Relaxed structures from a DFT study of CH2F2 adsorbed on α-cristobalite SiO2(101) with 2.4 OSiMe3 and 2.4 OH per nm²

They can include metastable forms and reference structures, such as a clean host or a free molecule. Learned potentials proposed many of the starting structures, and made any amorphous part.

A slab (C13F2H50O64Si36), relaxed in r2SCAN+rVV10 with the first 40 atoms held:
165
Lattice="12.8567 0 0 -2.0524 12.6918 0 0 0 29" pbc="T T F"
H 7.08 2.814 5
H 3.353 5.987 5
H -0.375 9.16 5
H 8.755 12.333 5
H 1.73 0.184 5.474
H 10.859 3.357 5.474
H 7.132 6.53 5.474
H 3.405 9.703 5.474
O 5.86 1.102 6.332
O 2.133 4.275 6.332
O 11.262 7.448 6.332
O 7.535 10.621 6.332
Si 6.589 2.542 6.355
Si 2.862 5.715 6.355
Si -0.866 8.888 6.355
Si 8.264 12.061 6.355
Si 2.254 0.294 6.843
O 9.267 0.518 6.773
Si 11.383 3.467 6.843
O 5.539 3.691 6.773
Si 7.656 6.64 6.843
O 1.812 6.864 6.773
Si 3.929 9.813 6.843
O 10.941 10.037 6.773
O 0 2.816 6.898
O 9.129 5.989 6.898
O 5.402 9.162 6.898
O 1.675 12.335 6.898
Si 5.232 0.017 7.345
O 2.383 1.84 7.29
Si 1.505 3.19 7.345
O 11.512 5.013 7.29
Si 10.634 6.363 7.345
O 7.785 8.186 7.29
Si 6.907 9.536 7.345
O 4.058 11.358 7.29
O 7.806 2.577 7.414
O 4.078 5.75 7.414
O 0.351 8.923 7.414
O 9.48 12.096 7.414
Si 9.103 1.723 7.832
Si 5.377 4.892 7.847
Si 1.648 8.067 7.838
O 10.411 2.671 7.866
O 6.681 5.846 7.865
O 2.955 9.016 7.866
Si 10.779 11.236 7.852
O -0.775 12.192 7.866
O 5.27 0.63 8.838
O 1.528 3.804 8.849
O 10.673 7.007 8.827
O 6.934 10.156 8.845
O 8.875 1.121 9.305
O 5.191 4.295 9.335
O 1.43 7.463 9.315
O 10.599 10.639 9.345
O 9.621 5.073 10.215
Si 4.844 0.208 10.337
O 0.515 1.893 10.314
Si 10.256 6.557 10.319
O 5.862 8.242 10.256
Si 6.505 9.722 10.341
O 2.122 11.429 10.284
Si 1.141 3.383 10.362
O 11.11 0.582 10.609
Si 9.612 1.163 10.734
O 7.39 3.77 10.733
O 3.641 6.906 10.658
Si 5.88 4.335 10.797
Si 2.149 7.512 10.757
O -0.101 10.108 10.816
Si -1.612 10.672 10.828
O 3.752 1.253 10.896
O 9.146 7.566 10.913
O 0.033 4.388 10.982
O 5.407 10.738 10.953
O 6.137 0.265 11.3
Si 12.55 0.89 11.28
O 9.71 2.673 11.31
O 2.431 3.458 11.327
Si 8.892 4.065 11.253
O 11.546 6.609 11.283
Si 5.104 7.226 11.264
O 2.246 9.024 11.319
O 7.776 9.759 11.334
Si 1.41 10.41 11.325
O 5.944 5.851 11.372
O -1.568 12.181 11.422
O 8.755 0.244 11.733
O 5.016 3.415 11.794
O 1.286 6.608 11.767
O 10.351 9.754 11.813
Si 5.33 12.087 11.849
Si 3.655 2.542 11.866
Si -0.076 5.744 11.863
Si 9.001 8.859 11.88
O 12.4 1.491 12.782
O 8.946 4.662 12.759
O 5.036 7.827 12.77
O 1.479 10.952 12.844
H 12.051 2.382 12.883
H 4.612 8.681 12.901
H 8.428 5.447 12.957
H 0.922 11.678 13.148
O 3.411 2.052 13.372
O -0.307 5.401 13.415
O 8.738 8.379 13.384
O 5.15 11.742 13.407
H 7.677 2.187 13.591
H -0.046 8.503 13.567
H 11.107 8.157 13.896
H 6.002 1.789 13.979
H -1.567 10.756 14.017
H 9.906 0.516 14.242
H 3.828 5.024 14.165
H 6.76 6.083 14.153
H 6.348 9.86 14.236
C -0.744 8.099 14.308
F -0.435 12.389 14.318
C 7.027 1.747 14.352
H 0.921 3.626 14.417
H 10.423 12.333 14.381
H 2.183 6.843 14.644
C -1.585 11.683 14.592
Si 7.547 -0.001 14.74
H 5.221 4.083 14.694
Si -0.236 6.371 14.775
Si 3.19 2.721 14.881
C 4.174 4.305 14.912
Si 8.012 8.107 14.852
H 8.261 5.6 14.991
C 7.454 6.333 14.962
C 9.388 0.005 15.058
H 0.865 1.99 15.076
C 6.529 9.204 15.087
H 7.093 2.384 15.238
C 1.368 2.955 15.151
H 5.627 8.609 15.241
H -0.696 8.751 15.185
H 7.757 11.695 15.152
C 1.502 6.496 15.424
H 10.473 5.493 15.627
H 1.887 5.558 15.819
H 4.132 4.797 15.886
H 6.887 6.219 15.89
F -1.562 11.383 15.92
H 3.474 11.873 15.873
H 9.61 0.547 15.982
H 3.393 0.551 16.048
C 11.496 5.545 16.005
H 6.672 9.833 15.967
H 1.175 3.36 16.148
H 9.586 9.523 16.144
C 4.526 11.965 16.149
C 3.824 1.546 16.171
H 4.909 1.457 16.155
H 11.834 4.521 16.177
H 1.525 7.235 16.23
H 10.108 7.839 16.182
C 9.236 8.489 16.198
H 4.885 10.97 16.409
H 11.481 6.06 16.967
H 4.585 12.591 17.042
H 3.535 1.909 17.162
H 8.743 8.362 17.166

A slab (C13F2H50O64Si36), relaxed in r2SCAN+rVV10 with the first 40 atoms held:
165
Lattice="12.8567 0 0 -2.0524 12.6918 0 0 0 29" pbc="T T F"
H 7.08 2.814 5
H 3.353 5.987 5
H -0.375 9.16 5
H 8.755 12.333 5
H 1.73 0.184 5.474
H 10.859 3.357 5.474
H 7.132 6.53 5.474
H 3.405 9.703 5.474
O 5.86 1.102 6.332
O 2.133 4.275 6.332
O 11.262 7.448 6.332
O 7.535 10.621 6.332
Si 6.589 2.542 6.355
Si 2.862 5.715 6.355
Si -0.866 8.888 6.355
Si 8.264 12.061 6.355
Si 2.254 0.294 6.843
O 9.267 0.518 6.773
Si 11.383 3.467 6.843
O 5.539 3.691 6.773
Si 7.656 6.64 6.843
O 1.812 6.864 6.773
Si 3.929 9.813 6.843
O 10.941 10.037 6.773
O 0 2.816 6.898
O 9.129 5.989 6.898
O 5.402 9.162 6.898
O 1.675 12.335 6.898
Si 5.232 0.017 7.345
O 2.383 1.84 7.29
Si 1.505 3.19 7.345
O 11.512 5.013 7.29
Si 10.634 6.363 7.345
O 7.785 8.186 7.29
Si 6.907 9.536 7.345
O 4.058 11.358 7.29
O 7.806 2.577 7.414
O 4.078 5.75 7.414
O 0.351 8.923 7.414
O 9.48 12.096 7.414
Si 9.103 1.722 7.835
Si 5.376 4.891 7.849
Si 1.649 8.069 7.84
O 10.411 2.67 7.866
O 6.681 5.844 7.866
O 2.957 9.016 7.865
Si 10.778 11.235 7.851
O -0.774 12.19 7.866
O 5.284 0.639 8.834
O 1.527 3.805 8.847
O 10.674 6.996 8.83
O 6.938 10.144 8.85
O 8.871 1.122 9.309
O 5.181 4.295 9.337
O 1.429 7.49 9.327
O 10.584 10.638 9.339
O 9.578 5.075 10.216
O 2.127 11.405 10.231
Si 4.841 0.188 10.316
O 0.467 1.885 10.265
Si 1.107 3.367 10.346
Si 10.233 6.552 10.318
O 5.874 8.228 10.275
Si 6.512 9.712 10.348
O 11.078 0.573 10.65
O 3.623 6.946 10.688
Si 9.585 1.166 10.752
O 7.356 3.761 10.764
Si 5.845 4.322 10.812
Si 2.124 7.528 10.781
O -0.111 10.11 10.791
Si -1.624 10.671 10.82
O 3.724 1.209 10.876
O 9.13 7.577 10.893
O 5.403 10.731 10.94
O 0.005 4.379 10.961
O 6.102 0.233 11.316
Si 12.536 0.887 11.271
O 9.684 2.679 11.321
O 2.386 3.413 11.329
Si 8.863 4.069 11.267
O 11.514 6.59 11.296
Si 5.096 7.232 11.288
Si 1.39 10.434 11.301
O 5.893 5.832 11.4
O 2.189 9.031 11.388
O 7.773 9.761 11.353
O -1.566 12.186 11.396
O 8.712 0.257 11.745
Si 3.615 2.499 11.847
O 4.968 3.383 11.787
O 1.261 6.592 11.76
O 10.356 9.742 11.804
Si -0.099 5.725 11.858
Si 9.003 8.856 11.885
Si 5.312 12.066 11.855
O 12.462 1.507 12.768
O 8.927 4.672 12.769
O 5.047 7.837 12.793
O 1.419 11.092 12.787
H 12.067 2.376 12.89
H 4.692 8.722 12.924
H 1.274 12.041 12.875
H 8.455 5.488 12.959
O 3.356 1.955 13.339
O -0.313 5.361 13.408
O 8.753 8.331 13.374
O 5.126 11.688 13.403
H 0.014 8.441 13.542
H 7.552 2.129 13.645
H 11.16 8.156 13.884
H -1.007 10.724 13.862
H 5.871 1.691 13.954
H -1.15 12.533 14.102
H 3.809 4.91 14.207
H 9.82 0.424 14.339
H 6.783 6.085 14.258
C -0.691 8.068 14.291
H 6.471 9.924 14.296
C 6.878 1.666 14.372
H 0.884 3.564 14.401
F 10.053 11.445 14.374
C -1.445 11.538 14.438
H 2.21 6.758 14.62
H 5.195 3.944 14.709
Si -0.219 6.332 14.767
Si 5.388 12.625 14.768
Si 3.136 2.607 14.863
C 4.15 4.169 14.934
Si 8.073 8.111 14.873
H 8.309 5.598 15.038
C 7.51 6.34 15.035
H 0.777 1.942 15.089
C 1.321 2.887 15.136
C 6.588 9.204 15.106
C 9.251 0.024 15.182
H 5.673 8.612 15.161
H -0.618 8.727 15.161
H 6.894 2.295 15.266
C 1.525 6.429 15.406
H 7.646 11.762 15.454
H 10.482 5.497 15.642
F -1.08 11.388 15.749
H 1.895 5.489 15.808
H 3.351 11.688 15.798
H 3.237 0.389 15.949
H 4.111 4.636 15.921
H 9.392 0.709 16.024
C 11.509 5.529 16.008
H 6.982 6.244 15.989
H 6.686 9.764 16.037
H 4.782 1.231 16.122
C 3.703 1.364 16.117
H 1.157 3.31 16.131
H 9.673 9.557 16.079
C 4.387 11.823 16.114
H 11.829 4.499 16.179
H 1.564 7.175 16.206
H 10.193 7.872 16.172
C 9.324 8.527 16.182
H 4.788 10.839 16.355
H 11.515 6.047 16.969
H 4.386 12.418 17.03
H 3.402 1.694 17.116
H 8.849 8.433 17.163

A slab (C13F2H50O64Si36), relaxed in r2SCAN+rVV10 with the first 40 atoms held:
165
Lattice="12.8567 0 0 -2.0524 12.6918 0 0 0 29" pbc="T T F"
H 7.08 2.814 5
H 3.353 5.987 5
H -0.375 9.16 5
H 8.755 12.333 5
H 1.73 0.184 5.474
H 10.859 3.357 5.474
H 7.132 6.53 5.474
H 3.405 9.703 5.474
O 5.86 1.102 6.332
O 2.133 4.275 6.332
O 11.262 7.448 6.332
O 7.535 10.621 6.332
Si 6.589 2.542 6.355
Si 2.862 5.715 6.355
Si -0.866 8.888 6.355
Si 8.264 12.061 6.355
Si 2.254 0.294 6.843
O 9.267 0.518 6.773
Si 11.383 3.467 6.843
O 5.539 3.691 6.773
Si 7.656 6.64 6.843
O 1.812 6.864 6.773
Si 3.929 9.813 6.843
O 10.941 10.037 6.773
O 0 2.816 6.898
O 9.129 5.989 6.898
O 5.402 9.162 6.898
O 1.675 12.335 6.898
Si 5.232 0.017 7.345
O 2.383 1.84 7.29
Si 1.505 3.19 7.345
O 11.512 5.013 7.29
Si 10.634 6.363 7.345
O 7.785 8.186 7.29
Si 6.907 9.536 7.345
O 4.058 11.358 7.29
O 7.806 2.577 7.414
O 4.078 5.75 7.414
O 0.351 8.923 7.414
O 9.48 12.096 7.414
Si 9.103 1.723 7.832
Si 5.377 4.892 7.847
Si 1.648 8.067 7.838
O 10.411 2.671 7.866
O 6.681 5.846 7.865
O 2.956 9.016 7.866
Si 10.779 11.236 7.852
O -0.775 12.192 7.866
O 5.271 0.629 8.838
O 1.527 3.803 8.849
O 10.675 7.007 8.826
O 6.934 10.157 8.845
O 8.874 1.12 9.304
O 5.191 4.295 9.335
O 1.429 7.463 9.315
O 10.6 10.639 9.345
O 9.62 5.074 10.213
Si 4.842 0.207 10.338
O 0.514 1.894 10.317
Si 10.256 6.557 10.318
O 5.859 8.243 10.254
Si 6.504 9.722 10.341
O 2.119 11.429 10.284
Si 1.141 3.384 10.363
O 11.109 0.582 10.609
Si 9.611 1.164 10.734
O 7.39 3.77 10.732
O 3.64 6.904 10.659
Si 5.88 4.335 10.797
Si 2.148 7.511 10.757
O -0.102 10.107 10.822
Si -1.613 10.671 10.829
O 3.751 1.254 10.894
O 9.146 7.568 10.909
O 0.032 4.388 10.982
O 5.405 10.739 10.952
O 6.134 0.263 11.303
Si 12.548 0.89 11.281
O 9.71 2.674 11.309
O 2.431 3.458 11.327
Si 8.892 4.066 11.252
O 11.544 6.609 11.284
Si 5.103 7.226 11.262
O 2.246 9.023 11.319
O 7.773 9.758 11.334
Si 1.41 10.409 11.327
O 5.944 5.851 11.37
O -1.569 12.181 11.422
O 8.753 0.246 11.732
O 5.016 3.415 11.793
O 1.285 6.607 11.767
O 10.347 9.755 11.815
Si 5.329 12.087 11.849
Si 3.655 2.542 11.865
Si -0.077 5.744 11.864
Si 8.999 8.858 11.879
O 12.398 1.487 12.784
O 8.947 4.663 12.757
O 5.036 7.827 12.768
O 1.484 10.951 12.846
H 12.044 2.377 12.888
H 4.621 8.686 12.899
H 8.437 5.454 12.955
H 0.931 11.68 13.149
O 3.411 2.052 13.37
O -0.308 5.399 13.415
O 8.735 8.371 13.38
O 5.153 11.739 13.407
H 7.689 2.184 13.593
H -0.046 8.498 13.563
H 11.107 8.157 13.899
H 6.01 1.789 13.969
H -1.536 10.755 14.016
H 9.915 0.455 14.225
H 3.827 5.022 14.165
H 6.765 6.079 14.167
H 6.363 9.873 14.248
C 7.033 1.745 14.349
C -0.742 8.098 14.307
F -0.423 12.405 14.302
H 0.922 3.624 14.419
H 10.437 12.319 14.394
H 2.184 6.836 14.641
C -1.558 11.682 14.592
H 5.222 4.08 14.691
Si 5.496 12.689 14.741
Si -0.236 6.369 14.776
Si 3.191 2.718 14.88
C 4.175 4.302 14.911
Si 8.014 8.106 14.853
H 8.272 5.599 14.994
C 7.464 6.331 14.971
C 9.388 -0.001 15.067
H 0.865 1.988 15.081
C 6.527 9.197 15.086
H 7.095 2.383 15.235
C 1.369 2.953 15.154
H 5.623 8.598 15.209
H -0.688 8.751 15.183
H 7.744 11.692 15.226
C 1.503 6.492 15.423
H 10.473 5.491 15.63
H 1.886 5.555 15.82
H 4.135 4.794 15.886
H 6.904 6.216 15.904
F -1.511 11.381 15.919
H 3.472 11.866 15.867
H 3.394 0.547 16.045
H 9.61 0.596 15.957
C 11.497 5.545 16.006
H 6.654 9.804 15.984
H 4.912 1.451 16.145
H 9.593 9.534 16.127
C 4.521 11.964 16.148
C 3.828 1.542 16.167
H 1.178 3.36 16.15
H 11.836 4.521 16.181
H 1.528 7.233 16.228
H 10.113 7.85 16.182
C 9.242 8.501 16.192
H 4.885 10.972 16.414
H 11.482 6.063 16.967
H 4.573 12.593 17.039
H 3.545 1.904 17.159
H 8.75 8.385 17.163

A slab (C13F2H50O64Si36), relaxed in r2SCAN+rVV10 with the first 40 atoms held:
165
Lattice="12.8567 0 0 -2.0524 12.6918 0 0 0 29" pbc="T T F"
H 7.08 2.814 5
H 3.353 5.987 5
H -0.375 9.16 5
H 8.755 12.333 5
H 1.73 0.184 5.474
H 10.859 3.357 5.474
H 7.132 6.53 5.474
H 3.405 9.703 5.474
O 5.86 1.102 6.332
O 2.133 4.275 6.332
O 11.262 7.448 6.332
O 7.535 10.621 6.332
Si 6.589 2.542 6.355
Si 2.862 5.715 6.355
Si -0.866 8.888 6.355
Si 8.264 12.061 6.355
Si 2.254 0.294 6.843
O 9.267 0.518 6.773
Si 11.383 3.467 6.843
O 5.539 3.691 6.773
Si 7.656 6.64 6.843
O 1.812 6.864 6.773
Si 3.929 9.813 6.843
O 10.941 10.037 6.773
O 0 2.816 6.898
O 9.129 5.989 6.898
O 5.402 9.162 6.898
O 1.675 12.335 6.898
Si 5.232 0.017 7.345
O 2.383 1.84 7.29
Si 1.505 3.19 7.345
O 11.512 5.013 7.29
Si 10.634 6.363 7.345
O 7.785 8.186 7.29
Si 6.907 9.536 7.345
O 4.058 11.358 7.29
O 7.806 2.577 7.414
O 4.078 5.75 7.414
O 0.351 8.923 7.414
O 9.48 12.096 7.414
Si 9.103 1.722 7.835
Si 5.376 4.891 7.849
Si 1.649 8.068 7.84
O 10.411 2.67 7.866
O 6.681 5.844 7.866
O 2.957 9.016 7.865
Si 10.778 11.235 7.851
O -0.774 12.19 7.866
O 5.283 0.64 8.833
O 1.529 3.806 8.846
O 10.675 6.997 8.83
O 6.935 10.145 8.85
O 8.871 1.123 9.309
O 5.182 4.295 9.338
O 1.429 7.49 9.327
O 10.583 10.637 9.339
O 9.575 5.079 10.215
O 2.125 11.409 10.232
Si 4.839 0.192 10.315
O 0.465 1.888 10.265
Si 1.106 3.37 10.345
Si 10.232 6.555 10.318
O 5.869 8.233 10.277
Si 6.51 9.716 10.35
O 11.078 0.574 10.649
O 3.621 6.945 10.691
Si 9.585 1.169 10.751
O 7.355 3.762 10.77
Si 5.844 4.324 10.813
Si 2.123 7.53 10.782
O -0.111 10.11 10.791
Si -1.624 10.672 10.819
O 3.722 1.214 10.874
O 9.129 7.583 10.889
O 5.403 10.735 10.946
O 0.004 4.385 10.954
O 6.101 0.238 11.316
Si 12.536 0.889 11.27
O 9.686 2.682 11.318
O 2.383 3.416 11.331
Si 8.863 4.072 11.268
O 11.51 6.592 11.299
Si 5.094 7.234 11.29
Si 1.39 10.435 11.301
O 5.894 5.835 11.4
O 2.191 9.033 11.386
O 7.772 9.765 11.353
O -1.565 12.188 11.393
O 8.712 0.263 11.745
Si 3.613 2.502 11.847
O 4.965 3.387 11.788
O 1.257 6.597 11.762
O 10.355 9.746 11.804
Si -0.102 5.727 11.857
Si 9.002 8.859 11.883
Si 5.31 12.073 11.857
O 12.461 1.506 12.768
O 8.931 4.674 12.77
O 5.045 7.838 12.796
O 1.419 11.091 12.788
H 12.068 2.376 12.892
H 4.686 8.721 12.927
H 1.275 12.04 12.879
H 8.451 5.485 12.964
O 3.353 1.956 13.339
O -0.314 5.354 13.405
O 8.753 8.332 13.372
O 5.125 11.705 13.408
H 7.55 2.151 13.626
H 0.004 8.43 13.558
H 11.146 8.145 13.887
H -0.999 10.719 13.868
H 5.874 1.708 13.951
H -1.152 12.529 14.096
H 3.782 4.916 14.201
H 6.757 6.102 14.228
H 9.831 0.457 14.306
C -0.707 8.054 14.301
H 6.474 9.936 14.271
C 6.885 1.69 14.361
H 0.871 3.55 14.409
F 10.06 11.432 14.386
C -1.438 11.534 14.441
H 5.177 3.963 14.702
H 2.187 6.755 14.664
Si -0.241 6.316 14.772
Si 5.403 12.653 14.762
Si 3.13 2.608 14.863
C 4.131 4.178 14.928
Si 8.06 8.114 14.866
H 8.266 5.599 15.034
C 7.474 6.35 15.017
H 0.776 1.924 15.09
C 1.314 2.873 15.14
C 6.592 9.231 15.093
C 9.271 0.057 15.155
H -0.639 8.71 15.174
H 5.67 8.653 15.172
H 6.905 2.324 15.252
C 1.494 6.412 15.436
H 7.671 11.796 15.425
H 10.451 5.468 15.607
H 1.864 5.469 15.83
F -1.065 11.395 15.75
H 3.386 11.71 15.828
H 4.091 4.647 15.915
H 3.254 0.394 15.955
H 9.42 0.744 15.994
C 11.473 5.499 15.989
H 6.93 6.259 15.962
H 6.71 9.808 16.012
H 4.794 1.248 16.114
C 3.713 1.372 16.117
H 1.148 3.291 16.137
H 9.673 9.533 16.085
C 4.423 11.862 16.131
H 11.793 4.467 16.153
H 1.519 7.147 16.246
H 10.169 7.84 16.176
C 9.31 8.508 16.183
H 4.837 10.887 16.387
H 11.463 6.005 16.956
H 4.424 12.475 17.035
H 3.417 1.703 17.116
H 8.826 8.418 17.161
